Relaxed structures: Pnma IrSi(101) on P3121 Te(10-10)

4 cells of IrSi(101) on 4 of Te(10-10), with [11-1] along [1-210]; the film is strained by +0.3% and −2.2% in the plane and +1.2% along its normal. The learned potential PET-MAD placed the film on the substrate, for up to three pairs of terminations. DFT then relaxed up to 6 Å on each side of the interface, with the rest of the substrate held and the rest of the film rigid, and the same atoms of each slab alone.

The interface (48 Ir, 48 Si and 72 Te atoms), relaxed in r2SCAN+rVV10:
168
Lattice="-8.9331 0 0 -4.4666 -11.9007 0 0 0 48" pbc="T T F"
Te -10.651 -6.063 6.716
Te -6.184 -6.063 6.716
Te -6.185 -0.113 6.716
Te -1.718 -0.113 6.716
Te -12.331 -9.999 7.629
Te -7.864 -9.999 7.629
Te -7.865 -4.049 7.629
Te -3.398 -4.049 7.629
Te -10.583 -8.024 8.741
Te -6.116 -8.024 8.741
Te -6.116 -2.074 8.741
Te -1.65 -2.074 8.741
Te -8.361 -5.965 10.637
Te -3.894 -5.965 10.637
Te -8.361 -0.014 10.637
Te -3.894 -0.014 10.637
Te -10.118 -9.917 11.65
Te -5.651 -9.917 11.65
Te -10.118 -3.967 11.65
Te -5.651 -3.967 11.65
Te -8.341 -7.934 12.677
Te -3.874 -7.934 12.677
Te -8.341 -1.983 12.677
Te -3.874 -1.983 12.677
Te -10.574 -5.95 14.492
Te -6.107 -5.95 14.492
Te -6.107 0 14.492
Te -1.641 0 14.492
Te -12.351 -9.917 15.519
Te -7.885 -9.917 15.519
Te -7.885 -3.967 15.519
Te -3.418 -3.967 15.519
Te -10.574 -7.934 16.545
Te -6.107 -7.934 16.545
Te -6.107 -1.983 16.545
Te -1.641 -1.983 16.545
Te -8.341 -5.95 18.361
Te -3.874 -5.95 18.361
Te -8.341 0 18.361
Te -3.874 0 18.361
Te -10.118 -9.917 19.387
Te -5.651 -9.917 19.387
Te -10.118 -3.967 19.387
Te -5.651 -3.967 19.387
Te -8.341 -7.934 20.413
Te -3.874 -7.934 20.413
Te -8.341 -1.983 20.413
Te -3.874 -1.983 20.413
Te -10.574 -5.95 22.229
Te -6.107 -5.95 22.229
Te -6.107 0 22.229
Te -1.641 0 22.229
Te -12.351 -9.917 23.255
Te -7.885 -9.917 23.255
Te -7.885 -3.967 23.255
Te -3.418 -3.967 23.255
Te -6.016 -2.063 24.275
Te -1.557 -1.92 24.271
Te -6.14 -7.847 24.355
Te -10.475 -7.662 24.557
Te -12.582 -11.55 25.647
Te -4.482 -4.794 25.71
Te -3.852 -0.032 26.167
Te -8.729 -6.256 26.304
Te -5.372 -9.846 27.093
Te -10.231 -10.202 27.155
Te -3.392 -7.495 28.064
Te -7.804 -1.806 28.076
Te -10.664 -5.077 28.181
Te -6.322 -5.096 28.169
Te -3 -1.999 28.155
Te -8.027 -8.826 28.556
Si -5.387 -9.872 29.91
Si -6.395 -6.796 30.033
Si -7.852 -3.7 29.958
Si -8.974 -0.547 29.961
Si -4.397 -2.276 30.335
Si -9.809 -11.3 30.352
Si -10.913 -8.45 30.383
Ir -7.608 -10.47 30.643
Ir -4.292 -7.814 30.6
Ir -6.6 -1.378 30.558
Ir -12.091 -10.566 30.664
Ir -8.737 -7.514 30.695
Ir -9.926 -4.638 30.665
Ir -5.544 -4.28 30.672
Ir -2.109 -1.414 30.661
Si -3.457 -5.47 30.785
Ir -11.084 -6.881 32.298
Ir -3.407 -3.573 32.321
Ir -4.489 -0.627 32.336
Ir -10.003 -9.737 32.357
Ir -5.51 -9.721 32.396
Ir -6.605 -6.648 32.369
Ir -7.849 -3.625 32.371
Ir -8.881 -0.808 32.392
Si -7.718 -8.809 32.506
Si -8.87 -5.829 32.517
Si -1.164 -2.866 32.461
Si -6.65 -11.79 32.563
Si -6.622 -1.545 33.009
Si -12.19 -10.545 33.054
Si -4.366 -7.579 33.089
Si -5.546 -4.491 33.084
Si -3.127 -5.345 33.996
Si -9.87 -11.302 34.144
Si -10.968 -8.383 34.126
Si -4.326 -2.321 34.102
Si -6.471 -10.038 34.591
Si -7.578 -7.037 34.585
Si -8.766 -4.066 34.582
Si -0.917 -1.115 34.594
Ir -8.688 -9.161 34.78
Ir -4.189 -9.228 34.829
Ir -9.818 -6.218 34.766
Ir -5.308 -6.159 34.782
Ir -2.051 -3.206 34.785
Ir -6.499 -3.143 34.813
Ir -7.567 -0.257 34.829
Ir -3.145 -0.241 34.805
Ir -9.938 -11.335 36.533
Ir -5.489 -11.338 36.495
Ir -11.055 -8.36 36.533
Ir -6.605 -8.363 36.495
Ir -7.722 -5.388 36.495
Ir -3.239 -5.385 36.533
Ir -8.839 -2.413 36.495
Ir -4.355 -2.409 36.533
Si -12.155 -10.473 36.747
Si -4.338 -7.498 36.747
Si -5.455 -4.523 36.747
Si -6.572 -1.548 36.747
Si -8.771 -9.187 37.235
Si -9.887 -6.211 37.235
Si -2.071 -3.236 37.235
Si -3.188 -0.261 37.235
Si -6.45 -9.999 38.279
Si -7.567 -7.024 38.279
Si -8.683 -4.049 38.279
Si -0.867 -1.074 38.279
Si -10.866 -11.686 38.833
Si -11.982 -8.711 38.833
Si -4.166 -5.736 38.833
Si -5.282 -2.761 38.833
Ir -4.213 -10.852 38.921
Ir -5.329 -7.877 38.921
Ir -6.446 -4.901 38.921
Ir -7.562 -1.926 38.921
Ir -8.6 -10.82 38.986
Ir -9.716 -7.845 38.986
Ir -1.9 -4.87 38.986
Ir -3.016 -1.894 38.986
Ir -10.97 -10.024 40.572
Ir -3.154 -7.049 40.572
Ir -4.27 -4.074 40.572
Ir -5.387 -1.099 40.572
Ir -6.451 -10.003 40.707
Ir -7.568 -7.028 40.707
Ir -8.684 -4.053 40.707
Ir -0.868 -1.077 40.707
Si -8.771 -9.183 40.915
Si -9.887 -6.207 40.915
Si -2.071 -3.232 40.915
Si -3.187 -0.257 40.915
Si -4.176 -10.833 41.301
Si -5.293 -7.858 41.301
Si -6.41 -4.882 41.301
Si -7.526 -1.907 41.301

The strained slab of Pnma IrSi(101) alone (48 Ir and 48 Si atoms), relaxed in r2SCAN+rVV10:
96
Lattice="-8.9331 0 0 -4.4666 -11.9007 0 0 0 25.6" pbc="T T F"
Si -5.597 -9.776 7.13
Si -9.035 -0.766 7.124
Si -6.636 -6.707 7.166
Si -7.977 -3.671 7.221
Si -9.936 -11.372 7.449
Si -10.978 -8.444 7.48
Si -4.445 -2.366 7.503
Ir -12.24 -10.595 7.693
Ir -4.358 -7.752 7.748
Ir -6.766 -1.546 7.727
Si -3.386 -5.452 7.783
Ir -5.711 -4.45 7.81
Ir -7.726 -10.544 7.864
Ir -8.753 -7.63 7.885
Ir -2.234 -1.52 7.889
Ir -10.082 -4.535 8.023
Ir -10.082 -9.79 9.438
Ir -11.107 -6.893 9.437
Ir -6.545 -6.85 9.515
Ir -3.54 -3.602 9.475
Ir -4.604 -0.73 9.463
Ir -5.532 -9.752 9.559
Si -7.813 -8.901 9.636
Si -8.837 -5.874 9.595
Ir -7.904 -3.586 9.588
Ir -8.965 -0.679 9.552
Si -6.783 -11.818 9.657
Si -1.237 -2.826 9.657
Si -12.227 -10.534 10.139
Si -4.34 -7.595 10.178
Si -5.647 -4.588 10.222
Si -6.724 -1.567 10.181
Si -3.157 -5.369 11.136
Si -9.946 -11.336 11.274
Si -10.986 -8.408 11.254
Si -4.426 -2.369 11.272
Si -7.592 -7.1 11.711
Si -8.858 -4.115 11.739
Si -6.489 -10.053 11.75
Si -0.965 -1.094 11.751
Ir -8.736 -9.254 11.916
Ir -9.809 -6.301 11.901
Ir -5.313 -6.262 11.946
Ir -2.132 -3.151 11.92
Ir -3.22 -0.234 11.927
Ir -4.214 -9.232 11.976
Ir -6.558 -3.184 11.994
Ir -7.637 -0.22 11.992
Ir -5.534 -11.362 13.642
Ir -6.651 -8.387 13.642
Ir -7.768 -5.412 13.642
Ir -8.884 -2.437 13.642
Ir -9.984 -11.359 13.681
Ir -11.1 -8.384 13.681
Ir -3.284 -5.409 13.681
Ir -4.401 -2.434 13.681
Si -12.2 -10.498 13.895
Si -4.384 -7.523 13.895
Si -5.5 -4.547 13.895
Si -6.617 -1.572 13.895
Si -8.816 -9.211 14.383
Si -9.933 -6.236 14.383
Si -2.116 -3.26 14.383
Si -3.233 -0.285 14.383
Si -6.495 -10.023 15.427
Si -7.612 -7.048 15.427
Si -8.729 -4.073 15.427
Si -0.912 -1.098 15.427
Si -10.911 -11.711 15.98
Si -12.028 -8.735 15.98
Si -4.211 -5.76 15.98
Si -5.328 -2.785 15.98
Ir -4.258 -10.876 16.069
Ir -8.645 -10.844 16.134
Ir -9.762 -7.869 16.134
Ir -5.375 -7.901 16.069
Ir -6.491 -4.926 16.069
Ir -1.945 -4.894 16.134
Ir -7.608 -1.95 16.069
Ir -3.062 -1.919 16.134
Ir -11.015 -10.048 17.719
Ir -3.199 -7.073 17.719
Ir -4.316 -4.098 17.719
Ir -5.432 -1.123 17.719
Ir -6.497 -10.027 17.854
Ir -7.613 -7.052 17.854
Ir -8.73 -4.077 17.854
Ir -0.913 -1.102 17.854
Si -8.816 -9.207 18.063
Si -9.933 -6.232 18.063
Si -2.116 -3.257 18.063
Si -3.233 -0.281 18.063
Si -4.222 -10.857 18.449
Si -5.338 -7.882 18.449
Si -6.455 -4.907 18.449
Si -7.572 -1.931 18.449
